Relaxed surfaces of Hf4AlN3 (P63/mmc)

Miller indices refer to the conventional cell with roughly a = 3.2 Å, c = 24.7 Å. A slab's termination, or an adsorbate's site, needn't be the most stable one. Unless it was free, the lattice is the bulk crystal's, which may come from another functional.

A (10-10) slab (8 Al, 32 Hf and 24 N atoms), relaxed in r2SCAN:
64
Lattice="3.1871 0 0 0 24.7602 0 0 0 30.6405" pbc="T T F"
Al 0 18.57 7.91
Hf 1.594 16.249 8.627
Hf 1.594 20.891 8.627
N 0 14.895 9.331
N 0 22.245 9.331
Hf 1.594 13.781 10.382
Al 1.594 18.57 10.376
Hf 1.594 23.359 10.382
N 0 -0.001 11.198
N 0 12.381 11.198
Hf 0 16.319 11.242
Hf 0 20.821 11.242
N 1.594 14.983 12.136
N 1.594 22.158 12.136
Hf 1.594 1.225 12.188
Hf 1.594 11.155 12.188
N 0 2.588 12.915
N 0 9.793 12.915
Al 0 18.57 13.044
Hf 0 13.785 13.117
Hf 0 23.356 13.117
N 1.594 0.017 13.898
Hf 1.594 3.836 13.887
Hf 1.594 8.544 13.887
N 1.594 12.363 13.898
Hf 1.594 16.309 13.976
Hf 1.594 20.831 13.976
Al 0 6.19 14.752
Hf 0 1.333 14.886
Hf 0 11.047 14.886
N 0 15.053 14.955
N 0 22.087 14.955
N 1.594 2.673 15.685
N 1.594 9.707 15.685
Hf 1.594 13.713 15.755
Hf 1.594 23.427 15.755
Al 1.594 18.57 15.888
Hf 0 3.929 16.664
Hf 0 8.451 16.664
N 0 12.397 16.743
N 0 24.743 16.743
Hf 0 16.216 16.754
Hf 0 20.924 16.754
Hf 1.594 1.405 17.524
Hf 1.594 10.975 17.524
Al 1.594 6.19 17.596
N 1.594 14.968 17.725
N 1.594 22.173 17.725
N 0 2.602 18.505
N 0 9.778 18.505
Hf 0 13.605 18.452
Hf 0 23.535 18.452
N 1.594 0.001 19.443
Hf 1.594 3.939 19.399
Hf 1.594 8.441 19.399
N 1.594 12.379 19.443
Hf 0 1.401 20.259
Al 0 6.19 20.264
Hf 0 10.979 20.259
N 1.594 2.515 21.309
N 1.594 9.865 21.309
Hf 0 3.869 22.014
Hf 0 8.511 22.014
Al 1.594 6.19 22.731

A (10-11) slab (8 Al, 32 Hf and 24 N atoms), relaxed in r2SCAN with the first 41 atoms held:
64
Lattice="3.1871 0 0 1.5935 24.9136 0 0 0 30.7485" pbc="T T F"
Hf 1.594 0.638 11.741
Al 1.594 17.946 11.819
N 3.187 11.692 12.048
Hf 1.594 22.747 12.354
Hf 3.187 15.576 12.48
N 3.187 1.764 12.792
Hf 1.594 10.239 12.811
Hf 3.187 20.113 12.986
N 1.594 14.17 13.249
N 3.187 23.996 13.419
N 3.187 8.909 13.589
Hf 1.594 2.966 13.852
Hf 3.187 12.84 14.027
N 1.594 21.315 14.046
Hf 1.594 7.503 14.358
Hf 3.187 0.332 14.484
Al 3.187 17.64 14.562
N 1.594 11.387 14.791
Al 3.187 5.133 15.019
Hf 3.187 22.441 15.097
Hf 1.594 15.27 15.224
N 1.594 1.458 15.535
Hf 3.187 9.933 15.554
Hf 1.594 19.807 15.729
N 3.187 13.864 15.993
N 1.594 23.69 16.162
N 1.594 8.603 16.332
Hf 3.187 2.66 16.595
Hf 1.594 12.534 16.77
N 3.187 21.009 16.789
Hf 3.187 7.197 17.101
Hf 1.594 0.026 17.227
Al 1.594 17.335 17.305
N 3.187 11.081 17.534
Al 1.594 4.827 17.762
Hf 1.594 22.135 17.84
Hf 3.187 14.964 17.967
N 3.187 1.153 18.278
Hf 1.594 9.627 18.297
N 1.594 13.558 18.736
N 3.187 23.385 18.905
Hf 3.187 20.861 7.712
N 1.594 22.079 8.521
Al 3.187 18.142 9.291
Hf 3.187 23.089 9.699
Hf 1.594 15.786 9.865
Hf 1.594 20.424 10.237
N 3.187 14.373 10.436
N 1.594 24.402 10.662
N 3.187 21.652 11.297
Hf 1.594 13.146 11.36
N 3.187 8.314 19.086
Hf 1.594 2.374 19.315
Hf 3.187 12.146 19.393
Hf 1.594 6.895 19.821
Hf 1.594 24.662 19.895
N 1.594 10.833 20.29
Al 3.187 4.54 20.411
Hf 3.187 9.342 20.966
N 1.594 0.756 21.062
Hf 3.187 2.026 21.907
N 1.594 8.103 21.88
Hf 3.187 6.674 22.423
Al 1.594 4.274 22.852

A (10-12) slab (8 Al, 32 Hf and 24 N atoms), relaxed in r2SCAN:
64
Lattice="3.1871 0 0 0 25.3681 0 0 0 30.1703" pbc="T T F"
Hf 0 20.301 7.759
N 1.594 21.425 8.677
Al 0 17.529 9.05
Hf 1.594 15.169 9.367
N 0 13.698 9.771
Hf 0 22.298 9.956
Hf 1.594 19.648 10.253
Hf 1.594 12.38 10.536
N 0 10.839 11.043
N 1.594 23.492 11.032
N 0 20.764 11.435
Al 1.594 17.087 11.584
Hf 1.594 9.43 11.761
Hf 0 14.702 11.938
N 0 7.953 12.187
Hf 0 24.484 12.237
N 1.594 13.18 12.485
Hf 1.594 21.73 12.632
Hf 1.594 6.56 12.912
Hf 0 19.09 12.99
Hf 0 11.805 13.208
N 1.594 0.248 13.271
Al 0 4.094 13.364
N 1.594 10.263 13.679
N 0 22.978 13.658
N 1.594 20.118 14.212
Al 0 16.524 14.323
Hf 0 1.358 14.384
Hf 0 8.779 14.389
Hf 1.594 14.072 14.551
N 1.594 7.313 14.909
Hf 1.594 24.025 14.933
Hf 0 21.306 15.237
N 0 12.65 15.261
Hf 0 5.89 15.62
Al 1.594 3.438 15.847
Hf 1.594 11.184 15.781
Hf 1.594 18.604 15.786
N 0 25.213 15.959
N 0 9.699 16.491
N 1.594 22.352 16.512
Al 1.594 15.868 16.807
N 0 19.715 16.899
Hf 1.594 8.158 16.962
Hf 1.594 0.873 17.18
Hf 0 13.402 17.258
Hf 0 23.601 17.538
N 0 6.783 17.685
Hf 1.594 20.847 17.934
N 1.594 12.01 17.983
Hf 1.594 5.26 18.232
Hf 0 10.532 18.409
Al 0 2.876 18.586
N 1.594 24.566 18.736
N 1.594 9.123 19.127
N 0 21.838 19.138
Hf 0 7.582 19.635
Hf 0 0.315 19.918
Hf 1.594 23.033 20.214
N 1.594 6.265 20.399
Hf 0 4.793 20.803
Al 1.594 2.434 21.12
N 0 23.905 21.493
Hf 1.594 25.03 22.411

A (10-13) slab (8 Al, 32 Hf and 24 N atoms), relaxed in r2SCAN with the first 25 atoms held:
64
Lattice="3.1871 0 0 1.5935 26.1081 0 0 0 27.9489" pbc="T T F"
N 1.594 12.16 11.744
Hf 3.187 10.696 12.224
Hf 3.187 0.204 12.596
N 1.594 9.115 12.666
Hf 3.187 18.026 12.735
Hf 1.594 20.733 12.671
Hf 3.187 23.604 12.661
Hf 3.187 7.534 13.107
N 1.594 6.07 13.588
Al 3.187 15.277 13.756
Hf 1.594 12.82 13.905
N 1.594 24.484 13.925
Hf 3.187 4.534 14.044
N 1.594 18.978 14.024
N 3.187 21.731 13.974
Al 1.594 2.077 14.193
N 3.187 11.285 14.361
Hf 1.594 9.821 14.842
Hf 3.187 25.437 15.214
N 3.187 8.239 15.283
Hf 3.187 19.858 15.288
Hf 1.594 22.729 15.278
Hf 1.594 17.15 15.353
Hf 1.594 6.658 15.725
N 3.187 5.194 16.205
Hf 3.187 19.62 7.704
N 1.594 20.679 8.693
Hf 1.594 14.429 8.791
Al 3.187 16.817 8.795
N 3.187 12.929 9.042
N 3.187 23.573 9.055
Hf 1.594 11.542 9.681
Hf 3.187 21.672 9.871
N 3.187 9.952 10.032
Hf 1.594 24.365 10.042
Hf 1.594 18.845 10.159
Hf 1.594 8.471 10.616
N 3.187 6.954 10.853
Al 1.594 16.125 11.188
Hf 3.187 13.686 11.303
N 1.594 22.636 11.339
N 3.187 19.904 11.396
N 3.187 25.378 11.367
Hf 1.594 5.505 11.463
Al 3.187 2.972 11.673
Al 1.594 14.362 16.292
Hf 3.187 11.846 16.49
Hf 1.594 3.659 16.646
N 1.594 20.846 16.578
N 3.187 23.576 16.555
N 3.187 18.065 16.663
Al 3.187 1.213 16.772
N 1.594 10.392 17.096
Hf 3.187 8.878 17.335
Hf 1.594 19.037 17.769
Hf 1.594 24.593 17.823
N 1.594 7.394 17.919
Hf 3.187 21.83 17.966
Hf 3.187 5.802 18.268
N 1.594 4.413 18.908
Al 1.594 0.508 19.208
Hf 3.187 2.911 19.159
N 1.594 22.708 19.234
Hf 3.187 23.745 20.249
